Relaxed structures from a DFT study of a regular O atom near the interface of amorphous HfO2 on amorphous InGaZnO4

They can include metastable forms and reference structures, such as a clean host or a free molecule. Learned potentials proposed many of the starting structures, and made any amorphous part.

A reaction's end (Ga20HHf40In20O160Zn20, charge +1), relaxed in r2SCAN:
261
Lattice="11 0 0 0 11 0 0 0 26.3517" pbc="T T T"
O 7.845 0.999 0.058
O 6.044 8.385 0.108
In 1.74 9.31 0.23
O 4.349 5.685 0.391
O 5.209 0.042 0.454
O 3.437 8.243 0.645
O 10.397 5.559 0.697
In 9.464 2.206 0.814
Ga 0.953 4.345 0.75
Zn 5.241 1.971 0.951
O 0.107 7.951 1.186
H 10.016 5.921 1.509
O 7.693 9.69 1.549
Zn 6.994 7.559 1.587
O 6.834 5.311 1.804
In 4.81 9.537 1.807
In 9.764 9.694 1.801
O 0.8 10.319 1.831
In 1.911 1.089 1.872
O 1.8 5.464 2.019
Zn 7.273 0.519 2.051
O 0.846 2.941 2.09
O 3.702 2.194 2.203
In 3.674 6.552 2.162
O 6.639 2.341 2.343
O 8.721 7.196 2.347
O 9.279 0.923 2.592
Ga 0.725 6.912 2.623
O 9.173 3.767 2.762
Ga 8.362 5.422 2.82
O 5.351 7.736 2.799
O 3.24 10.519 2.802
Zn 5.876 3.954 2.938
Zn 2.812 3.718 2.985
O 2.102 7.958 3.097
O 5.868 10.81 3.392
O 4.357 4.87 3.513
Ga 1.704 9.711 3.596
Zn 4.288 0.953 3.704
Zn 8.116 2.403 3.849
O 10.587 6.072 3.794
In 0.047 3.972 3.852
O 10.268 9.351 3.873
O 1.243 0.627 4.085
In 9.18 7.669 4.549
In 10.211 0.428 4.592
O 7.766 5.922 4.56
O 1.922 3.973 4.697
In 5.708 7.25 4.795
Ga 6.854 10.364 4.851
O 6.701 3.276 4.99
O 3.608 6.841 4.997
O 7.293 8.62 4.987
O 8.172 0.689 5.204
O 10.188 2.653 5.204
O 3.738 1.733 5.373
O 2.084 9.476 5.455
In 3.575 4.84 5.597
Ga 7.229 4.765 5.919
In 2.023 0.654 6.109
Zn 5.394 2.152 6.105
Ga 2.977 8.046 6.18
O 5.984 0.089 6.322
O 5.653 5.663 6.278
O 9.891 7.575 6.524
O 10.964 10.773 6.493
O 4.767 8.479 6.713
Zn 0.374 8.838 6.835
Ga 10.639 3.082 6.948
Ga 7.744 0.992 7.082
O 0.056 4.803 7.433
O 8.32 4.901 7.392
O 1.803 7.471 7.45
Ga 4.885 10.154 7.482
O 1.004 1.952 7.615
O 3.273 4.527 7.613
Ga 9.735 6.129 7.606
O 6.477 2.276 7.684
O 3.149 10.737 7.716
O 9.193 2.185 7.762
Zn 5.571 6.973 7.751
O 8.468 10.599 8.045
Zn 1.718 5.637 8.143
In 10.396 0.423 8.452
O 7.22 7.275 8.69
O 0.589 9.573 8.849
In 7.807 3.477 8.942
O 5.766 10.434 9.04
Zn 2.022 2.296 9.181
Ga 4.197 4.546 9.298
O 4.52 6.453 9.268
O 10.264 6.699 9.339
In 7.57 9.204 9.261
Ga 2.379 10.015 9.271
Zn 5.497 1.402 9.454
O 3.938 2.682 9.552
O 6.101 4.484 10.02
O 3.654 8.919 9.994
O 2.402 5.414 10.123
Ga 10.897 8.363 10.088
O 2.148 0.486 10.294
O 7.176 1.965 10.276
O 10.089 0.956 10.417
O 9.039 3.985 10.58
In 6.339 6.604 10.569
Ga 3.16 7.16 10.553
O 9.271 9.061 10.609
Ga 9.639 5.71 10.789
O 1.345 2.775 10.956
O 1.402 7.929 11.072
O 6.488 8.781 11.085
Ga 4.923 9.848 11.114
O 5.06 0.676 11.313
In 8.309 0.654 11.37
Zn 0.645 0.62 11.57
In 3.39 1.845 11.585
O 8.19 6.448 11.625
Zn 6.751 3.338 11.712
Ga 1.71 4.425 11.657
O 0.006 5.23 11.913
O 4.549 6.756 11.883
O 3.509 3.929 12.131
In 9.867 3.234 12.441
In 8.585 8.456 12.563
O 0.268 9.952 12.558
O 4.225 9.414 12.784
O 7.929 2.175 12.886
Ga 4.468 5.237 12.892
Ga 1.059 8.335 12.966
O 8.056 10.506 13.03
O 6.193 4.538 13.146
O 10.777 1.561 13.198
O 2.64 1.011 13.328
O 2.016 6.696 13.437
O 10.392 7.492 13.361
Zn 5.519 8.256 13.488
O 1.184 3.921 13.589
Zn 7.767 5.795 13.716
O 7.217 7.626 13.845
O 9.391 4.603 13.982
Zn 10.281 10.721 13.963
Hf 0.224 5.73 14.126
Zn 3.284 10.323 14.158
Hf 1.431 2.125 14.465
Hf 7.423 0.973 14.625
O 4.259 5.519 14.719
O 1.85 8.862 14.733
O 5.657 2.261 15.059
Hf 2.991 7.14 15.261
O 4.711 8.22 15.319
Hf 5.675 4.239 15.395
O 8.972 10.885 15.39
O 0.67 0.319 15.517
O 8.432 2.36 15.723
O 7.347 5.209 15.679
O 6.094 10.836 15.721
O 2.882 2.621 15.841
O 1.645 5.664 15.819
O 0.092 2.796 15.928
O 10.195 6.022 15.908
O 3.354 10.735 16.06
Hf 9.193 4.27 16.191
Hf 4.527 1.268 16.517
Hf 10.003 1.16 16.577
Hf 1.311 9.74 16.71
Hf 5.843 9.044 16.767
O 7.52 8.053 16.922
O 2.404 7.859 17.13
O 10.807 8.268 17.123
O 5.385 4.277 17.328
Hf 0.599 6.418 17.432
Hf 1.768 3.353 17.473
O 10.887 4.342 17.646
O 10.481 10.61 17.83
O 5.092 7.408 17.903
O 5.858 1.47 18.031
O 8.312 4.617 17.962
Hf 6.753 6.113 18.131
Hf 9.045 8.762 18.13
O 9.335 1.988 18.309
O 3.474 2.276 18.258
O 2.252 10.265 18.349
O 2.119 5.145 18.538
O 5.105 9.923 18.519
O 7.962 10.409 18.558
O 1.028 1.985 18.659
Hf 3.549 8.499 18.996
Hf 5.226 3.216 19.138
O 8.124 7.186 19.188
Hf 9.826 3.792 19.297
O 10.592 6.126 19.309
Hf 9.666 0.432 19.645
Hf 6.311 0.251 19.735
Hf 2.557 0.845 19.672
O 5.842 5.297 19.685
O 1.67 7.771 19.677
O 9.981 8.923 19.975
O 6.846 2.503 20.163
O 4.559 1.266 20.367
Hf 1.393 5.764 20.351
O 8.639 4.789 20.544
O 0.505 0.176 20.614
O 2.99 9.919 20.61
O 0.431 4.034 20.718
O 4.272 7.598 20.651
O 9.67 2.223 20.787
O 4.162 3.824 20.767
O 8.107 0.168 20.923
Hf 9.268 6.701 20.896
Hf 0.803 9.122 21.023
O 2.27 1.997 21.379
O 5.984 9.915 21.441
Hf 4.694 5.707 21.558
Hf 7.563 3.523 21.733
O 0.172 7.019 21.737
Hf 0.383 2.257 21.866
O 7.906 7.817 21.856
O 2.565 5.919 21.961
Hf 4.185 9.207 22.232
Hf 4.13 2.327 22.293
O 6.528 5.184 22.27
Hf 7.893 9.772 22.381
O 2.08 8.68 22.599
O 10.071 9.542 22.573
O 4.013 0.211 22.824
O 6.168 2.4 22.866
O 8.97 5.632 22.879
O 5.1 7.359 23.087
O 4.169 4.277 23.184
O 8.692 2.923 23.317
O 0.613 0.827 23.448
Hf 1.548 6.941 23.411
O 0.395 3.407 23.533
Hf 7.256 6.702 23.546
O 8.504 0.126 23.993
O 7.252 8.75 24.112
O 3.268 2.124 24.282
Hf 10.391 10.444 24.346
Hf 9.701 4.44 24.379
O 6.111 0.285 24.543
O 3.966 9.245 24.497
Hf 7.283 1.983 24.575
O 0.097 6.051 24.573
O 2.962 6.309 24.669
Hf 4.117 0.223 24.834
O 5.922 5.802 24.894
O 0.62 8.661 24.9
Hf 1.209 2.068 24.998
Hf 4.022 4.315 25.148
O 8.494 6.365 25.266
Hf 4.583 7.383 25.282
O 5.591 3.026 25.705
O 8.271 3.571 25.71
Hf 10.157 7.334 25.814
Hf 7.249 9.999 25.765
O 10.781 0.826 25.925
O 9.3 9.285 25.881
O 10.802 3.351 25.964
O 2.303 3.658 26.039
O 2.39 0.395 26.107
Zn 6.867 4.821 26.296

A reaction's end (Ga20HHf40In20O160Zn20, charge +1), relaxed in r2SCAN:
261
Lattice="11 0 0 0 11 0 0 0 26.3517" pbc="T T T"
O 7.862 1.052 0.022
O 6.053 8.398 0.123
In 1.856 9.414 0.112
O 4.403 5.735 0.442
O 5.227 0.069 0.458
Ga 0.877 4.38 0.723
O 3.435 8.258 0.686
In 9.445 2.237 0.828
O 10.322 5.604 0.882
Zn 5.27 2.012 0.988
O 10.757 8.02 1.319
Zn 6.77 7.218 1.466
O 7.738 9.797 1.502
O 7.142 5.27 1.68
In 9.811 9.956 1.748
In 4.89 9.547 1.822
O 0.899 10.271 1.787
In 1.94 1.08 1.919
H 9.287 7.689 1.932
O 1.789 5.472 1.958
Zn 7.277 0.577 2.064
O 0.916 2.938 2.053
O 3.728 2.162 2.217
Ga 8.955 5.398 2.236
In 3.603 6.593 2.221
O 6.684 2.397 2.344
O 8.518 7.302 2.405
Ga 0.589 6.829 2.502
O 9.337 0.917 2.599
O 9.259 3.609 2.653
O 5.347 7.713 2.786
O 3.281 10.463 2.842
Zn 2.9 3.751 2.914
Zn 6.121 4.121 2.975
O 1.95 7.867 3.09
O 5.892 10.839 3.39
O 4.456 4.87 3.469
O 10.395 5.952 3.642
Ga 1.72 9.648 3.567
Zn 4.295 0.943 3.726
In 0.1 3.874 3.824
Zn 8.154 2.438 3.888
O 10.17 9.339 3.852
O 1.228 0.587 4.068
In 10.198 0.362 4.624
O 1.976 4.037 4.615
O 7.649 6.004 4.566
In 9.087 7.642 4.589
In 5.772 7.194 4.774
O 3.651 6.841 4.936
Ga 6.851 10.385 4.861
O 6.736 3.297 5.001
O 7.261 8.656 5.055
O 8.169 0.71 5.213
O 10.196 2.63 5.201
O 3.73 1.739 5.382
O 2.091 9.447 5.429
In 3.627 4.832 5.577
Ga 7.24 4.818 5.908
In 2.029 0.624 6.096
Zn 5.402 2.176 6.093
Ga 3.001 8.02 6.144
O 5.967 0.11 6.323
O 5.612 5.606 6.333
O 9.921 7.535 6.507
O 10.981 10.737 6.503
O 4.76 8.469 6.721
Zn 0.399 8.8 6.822
Ga 10.63 3.064 6.953
Ga 7.732 0.993 7.093
O 0.064 4.78 7.429
O 8.328 4.894 7.396
O 1.822 7.44 7.41
Ga 4.881 10.145 7.475
O 0.998 1.93 7.604
O 3.263 4.499 7.595
Ga 9.746 6.106 7.608
O 6.467 2.275 7.691
Zn 5.557 6.968 7.748
O 3.143 10.723 7.711
O 9.189 2.172 7.768
O 8.463 10.589 8.037
Zn 1.727 5.618 8.121
In 10.396 0.399 8.45
O 7.207 7.267 8.69
O 0.593 9.544 8.844
In 7.795 3.477 8.937
O 5.761 10.425 9.036
Zn 2.019 2.283 9.168
Ga 4.192 4.535 9.278
O 4.508 6.441 9.269
O 10.262 6.684 9.34
In 7.563 9.196 9.257
Ga 2.378 10.002 9.267
Zn 5.492 1.393 9.449
O 3.932 2.673 9.55
O 6.093 4.476 10.021
O 3.648 8.907 9.999
O 2.39 5.402 10.117
Ga 10.894 8.347 10.089
O 2.143 0.474 10.287
O 7.17 1.959 10.274
O 10.085 0.935 10.412
O 9.028 3.974 10.584
In 6.329 6.596 10.565
Ga 3.152 7.145 10.551
O 9.267 9.046 10.604
Ga 9.63 5.699 10.789
O 1.339 2.761 10.949
O 1.396 7.914 11.078
O 6.485 8.775 11.087
Ga 4.917 9.839 11.115
O 5.054 0.666 11.31
In 8.302 0.649 11.365
Zn 0.641 0.614 11.566
In 3.384 1.837 11.578
Ga 1.7 4.413 11.647
O 8.18 6.438 11.625
Zn 6.744 3.335 11.708
O 10.997 5.219 11.915
O 4.541 6.748 11.885
O 3.496 3.919 12.136
In 9.855 3.23 12.447
In 8.574 8.447 12.556
O 0.271 9.949 12.561
O 4.222 9.408 12.789
O 7.918 2.168 12.885
Ga 4.459 5.227 12.891
Ga 1.052 8.328 12.968
O 8.063 10.502 13.029
O 6.185 4.531 13.15
O 10.768 1.555 13.197
O 2.636 1.007 13.326
O 2.008 6.692 13.447
O 10.384 7.484 13.361
Zn 5.511 8.245 13.49
O 1.175 3.915 13.59
Zn 7.76 5.79 13.715
O 7.21 7.62 13.847
O 9.382 4.599 13.988
Zn 10.263 10.714 13.954
Hf 0.218 5.723 14.127
Zn 3.274 10.319 14.156
Hf 1.424 2.119 14.462
Hf 7.417 0.972 14.623
O 4.253 5.516 14.719
O 1.844 8.857 14.74
O 5.65 2.26 15.063
Hf 2.984 7.134 15.267
O 4.706 8.213 15.326
Hf 5.67 4.239 15.394
O 8.963 10.882 15.391
O 0.665 0.316 15.518
O 8.426 2.36 15.716
O 7.342 5.208 15.686
O 6.085 10.835 15.723
O 2.875 2.615 15.841
O 1.643 5.655 15.828
O 0.088 2.796 15.929
O 10.192 6.018 15.912
O 3.346 10.73 16.061
Hf 9.186 4.268 16.197
Hf 4.517 1.266 16.514
Hf 9.998 1.159 16.57
Hf 1.307 9.739 16.71
Hf 5.835 9.045 16.769
O 7.512 8.052 16.924
O 2.398 7.855 17.138
O 10.801 8.266 17.128
O 5.375 4.288 17.33
Hf 0.593 6.416 17.437
Hf 1.76 3.354 17.47
O 10.882 4.342 17.651
O 10.476 10.609 17.83
O 5.085 7.414 17.915
O 5.848 1.478 18.03
O 8.307 4.621 17.971
Hf 6.747 6.114 18.131
Hf 9.037 8.761 18.13
O 9.328 1.997 18.294
O 3.464 2.28 18.258
O 2.249 10.264 18.354
O 2.113 5.143 18.548
O 5.096 9.931 18.521
O 7.955 10.409 18.554
O 1.023 1.982 18.658
Hf 3.542 8.503 19.002
Hf 5.209 3.226 19.134
O 8.118 7.187 19.188
Hf 9.825 3.798 19.304
O 10.594 6.126 19.319
Hf 9.662 0.443 19.632
Hf 6.301 0.261 19.728
Hf 2.548 0.849 19.671
O 5.846 5.297 19.695
O 1.67 7.773 19.694
O 9.976 8.898 19.983
O 6.836 2.521 20.151
O 4.551 1.283 20.369
Hf 1.388 5.762 20.361
O 0.496 0.171 20.618
O 8.652 4.806 20.564
O 2.979 9.928 20.623
O 0.43 4.034 20.732
O 4.269 7.612 20.662
O 9.688 2.215 20.756
O 4.15 3.848 20.772
O 8.1 0.177 20.911
Hf 9.264 6.731 20.901
Hf 0.793 9.123 21.035
O 2.261 1.997 21.382
O 5.968 9.934 21.442
Hf 4.679 5.732 21.565
Hf 7.517 3.57 21.711
O 0.169 7.017 21.756
Hf 0.373 2.248 21.869
O 7.885 7.841 21.851
O 2.556 5.932 21.98
Hf 4.164 9.235 22.245
Hf 4.115 2.353 22.294
O 6.513 5.235 22.281
Hf 7.868 9.79 22.373
O 2.069 8.688 22.623
O 10.077 9.53 22.579
O 4.021 0.233 22.837
O 6.155 2.428 22.864
O 8.964 5.687 22.9
O 5.057 7.417 23.114
O 8.712 2.935 23.224
O 4.16 4.302 23.193
Hf 1.537 6.943 23.431
O 0.616 0.837 23.47
O 0.399 3.411 23.53
Hf 7.246 6.748 23.564
O 8.527 0.178 23.95
O 7.223 8.791 24.104
O 3.264 2.159 24.281
Hf 9.716 4.432 24.324
Hf 10.38 10.437 24.343
O 6.135 0.3 24.533
Hf 7.336 1.971 24.515
O 0.111 6.024 24.621
O 3.898 9.302 24.576
O 2.955 6.324 24.705
Hf 4.153 0.288 24.845
O 5.899 5.843 24.886
Hf 1.208 2.074 25.021
O 0.641 8.634 24.952
Hf 3.989 4.353 25.153
O 8.467 6.439 25.286
Hf 4.564 7.418 25.305
O 8.267 3.588 25.606
O 5.562 3.059 25.721
Hf 10.139 7.309 25.846
O 9.291 9.291 25.809
Hf 7.268 10.017 25.79
O 10.79 0.798 25.96
O 10.762 3.349 25.953
O 2.259 3.716 26.008
O 2.42 0.48 26.113
Zn 6.788 4.719 26.213

A reaction's end (Ga20HHf40In20O160Zn20, charge +1), relaxed in HSE06:
261
Lattice="11 0 0 0 11 0 0 0 26.3517" pbc="T T T"
O 7.812 1.055 0.043
O 6.033 8.393 0.123
In 1.675 9.281 0.239
O 5.159 0.038 0.442
O 4.323 5.733 0.46
H 9.981 4.879 0.56
O 3.385 8.257 0.673
In 9.438 2.223 0.829
Ga 1.266 4.159 0.834
Zn 5.266 1.982 0.958
O 9.949 5.764 0.951
O 0.065 7.971 1.108
O 7.652 9.793 1.496
Zn 6.96 7.576 1.654
O 7.096 5.472 1.763
In 4.786 9.535 1.793
O 0.713 10.296 1.82
In 1.942 0.97 1.895
O 1.704 5.523 1.905
In 9.674 9.595 1.905
Zn 7.266 0.589 2.072
O 3.746 2.028 2.229
O 1.059 2.873 2.19
O 6.658 2.443 2.312
In 3.577 6.552 2.25
Ga 0.553 6.852 2.487
O 8.703 7.569 2.513
O 9.253 0.938 2.631
Ga 8.794 5.614 2.586
O 9.271 3.738 2.673
O 5.303 7.742 2.798
O 3.181 10.383 2.849
Zn 6.066 4.181 2.856
O 1.918 7.857 3.125
Zn 3.005 3.418 3.27
O 5.883 10.796 3.389
O 4.394 4.83 3.485
Ga 1.562 9.625 3.622
O 10.453 6 3.706
Zn 4.258 0.801 3.752
Zn 8.145 2.495 3.801
In 0.11 3.937 3.823
O 10.353 9.374 3.954
O 1.238 0.604 4.1
O 7.771 5.975 4.482
In 10.208 0.467 4.608
In 9.143 7.72 4.63
O 1.956 4.086 4.721
In 5.793 7.257 4.755
O 3.678 6.898 4.926
Ga 6.853 10.406 4.874
O 6.763 3.306 4.997
O 7.285 8.674 5.074
O 8.179 0.699 5.237
O 10.24 2.676 5.203
O 3.728 1.742 5.344
O 2.05 9.454 5.468
In 3.632 4.943 5.597
Ga 7.288 4.831 5.858
In 2.017 0.641 6.108
Zn 5.425 2.187 6.052
Ga 3.01 8.056 6.149
O 5.948 0.131 6.312
O 5.691 5.702 6.251
O 9.93 7.557 6.538
O 10.961 10.79 6.507
O 4.764 8.501 6.72
Zn 0.416 8.835 6.819
Ga 10.66 3.079 6.957
Ga 7.749 1.019 7.094
O 8.33 4.92 7.381
O 1.845 7.436 7.4
O 0.074 4.792 7.456
Ga 4.881 10.172 7.477
O 1.021 1.952 7.609
O 3.333 4.554 7.587
Ga 9.761 6.112 7.62
O 6.479 2.288 7.682
Zn 5.57 6.995 7.743
O 3.14 10.738 7.707
O 9.206 2.201 7.768
Zn 1.751 5.624 8.126
O 8.45 10.622 8.064
In 10.388 0.409 8.443
O 7.202 7.309 8.701
O 0.598 9.55 8.843
In 7.801 3.488 8.927
O 5.759 10.441 9.032
Zn 2.033 2.279 9.183
Ga 4.216 4.558 9.29
O 4.523 6.464 9.27
In 7.561 9.224 9.27
Ga 2.378 10.019 9.265
O 10.249 6.68 9.356
Zn 5.502 1.413 9.459
O 3.941 2.706 9.559
O 6.111 4.507 10.008
O 3.637 8.926 10.01
O 2.413 5.412 10.123
Ga 10.897 8.346 10.081
O 2.151 0.486 10.287
O 7.182 1.979 10.274
O 10.094 0.921 10.4
O 8.993 3.982 10.618
In 6.332 6.627 10.559
Ga 3.162 7.159 10.554
O 9.271 9.038 10.598
Ga 9.615 5.704 10.806
O 1.358 2.771 10.958
O 1.393 7.912 11.074
O 6.479 8.798 11.081
Ga 4.912 9.858 11.117
O 5.034 0.683 11.303
In 8.327 0.702 11.373
Zn 0.646 0.616 11.565
In 3.384 1.859 11.584
Ga 1.703 4.422 11.648
O 8.167 6.455 11.624
Zn 6.795 3.387 11.699
O 10.992 5.213 11.914
O 4.547 6.749 11.88
O 3.486 3.929 12.162
In 9.863 3.256 12.481
In 8.579 8.465 12.54
O 0.279 9.95 12.566
O 4.233 9.428 12.79
O 7.931 2.189 12.893
Ga 4.465 5.236 12.892
Ga 1.04 8.324 12.961
O 8.083 10.525 13.006
O 10.764 1.569 13.189
O 6.187 4.547 13.16
O 2.626 1.024 13.319
O 1.998 6.694 13.448
O 10.377 7.487 13.353
Zn 5.522 8.277 13.502
O 1.147 3.917 13.6
Zn 7.751 5.823 13.741
O 7.229 7.659 13.84
Zn 10.264 10.729 13.949
O 9.376 4.619 13.998
Hf 0.214 5.732 14.134
Zn 3.252 10.326 14.143
Hf 1.413 2.119 14.465
Hf 7.415 0.975 14.624
O 4.252 5.515 14.719
O 1.836 8.85 14.74
O 5.649 2.259 15.065
Hf 2.981 7.133 15.262
O 4.705 8.205 15.325
Hf 5.666 4.236 15.395
O 8.953 10.89 15.386
O 0.649 0.31 15.516
O 8.427 2.359 15.723
O 7.334 5.206 15.699
O 6.079 10.827 15.711
O 2.862 2.611 15.842
O 1.637 5.666 15.827
O 0.087 2.782 15.941
O 10.195 6.01 15.922
O 3.33 10.734 16.052
Hf 9.18 4.268 16.201
Hf 4.51 1.255 16.506
Hf 9.989 1.15 16.578
Hf 1.301 9.725 16.702
Hf 5.839 9.03 16.767
O 7.516 8.044 16.931
O 2.401 7.846 17.134
O 10.805 8.249 17.14
O 5.374 4.264 17.33
Hf 0.597 6.399 17.447
Hf 1.748 3.333 17.477
O 10.874 4.328 17.656
O 10.46 10.591 17.823
O 5.095 7.39 17.905
O 5.827 1.447 18.026
O 8.306 4.602 17.976
Hf 6.739 6.087 18.148
Hf 9.037 8.741 18.134
O 3.454 2.258 18.249
O 9.329 1.97 18.312
O 2.239 10.237 18.346
O 5.086 9.897 18.508
O 2.094 5.123 18.557
O 7.951 10.386 18.563
O 1.019 1.965 18.663
Hf 3.537 8.473 18.992
Hf 5.198 3.19 19.131
O 8.117 7.167 19.194
Hf 9.818 3.772 19.309
O 10.582 6.098 19.332
Hf 9.65 0.404 19.641
Hf 6.293 0.227 19.726
Hf 2.54 0.819 19.657
O 5.833 5.255 19.695
O 1.655 7.74 19.674
O 9.975 8.916 19.981
O 6.818 2.473 20.141
O 4.533 1.24 20.354
Hf 1.371 5.743 20.373
O 0.496 0.155 20.619
O 8.637 4.765 20.566
O 4.24 7.552 20.647
O 2.968 9.88 20.602
O 9.683 2.184 20.772
O 4.15 3.797 20.779
O 0.412 4.013 20.754
O 8.083 0.161 20.915
Hf 9.252 6.692 20.901
Hf 0.806 9.095 21.015
O 2.253 1.97 21.36
O 5.971 9.883 21.409
Hf 4.65 5.675 21.575
Hf 7.491 3.519 21.706
O 0.159 7.019 21.748
Hf 0.374 2.208 21.857
O 7.893 7.823 21.858
O 2.529 5.897 21.995
Hf 4.175 9.174 22.223
Hf 4.108 2.275 22.287
O 6.496 5.187 22.279
Hf 7.865 9.78 22.382
O 2.068 8.658 22.599
O 10.026 9.562 22.593
O 4.04 0.153 22.803
O 6.137 2.385 22.843
O 8.955 5.671 22.877
O 5.084 7.341 23.084
O 4.152 4.238 23.209
O 8.639 2.947 23.271
Hf 1.523 6.944 23.446
O 0.6 0.817 23.455
Hf 7.186 6.737 23.514
O 0.346 3.369 23.572
O 8.461 0.14 23.991
O 7.194 8.77 24.1
O 3.181 1.998 24.193
Hf 9.697 4.444 24.293
Hf 10.35 10.458 24.347
O 3.936 9.22 24.499
O 6.072 0.314 24.55
Hf 7.248 2.002 24.571
O 0.048 6.068 24.624
O 2.946 6.316 24.692
Hf 4.077 0.193 24.826
O 5.863 5.799 24.917
O 0.571 8.677 24.891
Hf 1.212 2.072 24.99
Hf 4.134 4.373 25.167
O 8.402 6.369 25.234
Hf 4.541 7.41 25.352
O 5.595 3.001 25.671
O 8.331 3.592 25.673
Hf 10.053 7.362 25.807
O 9.25 9.296 25.847
Hf 7.214 10.038 25.765
O 10.708 0.974 25.886
O 2.475 3.506 26.029
O 2.326 0.35 26.105
O 10.851 3.581 26.141
Zn 7.068 5.004 26.248
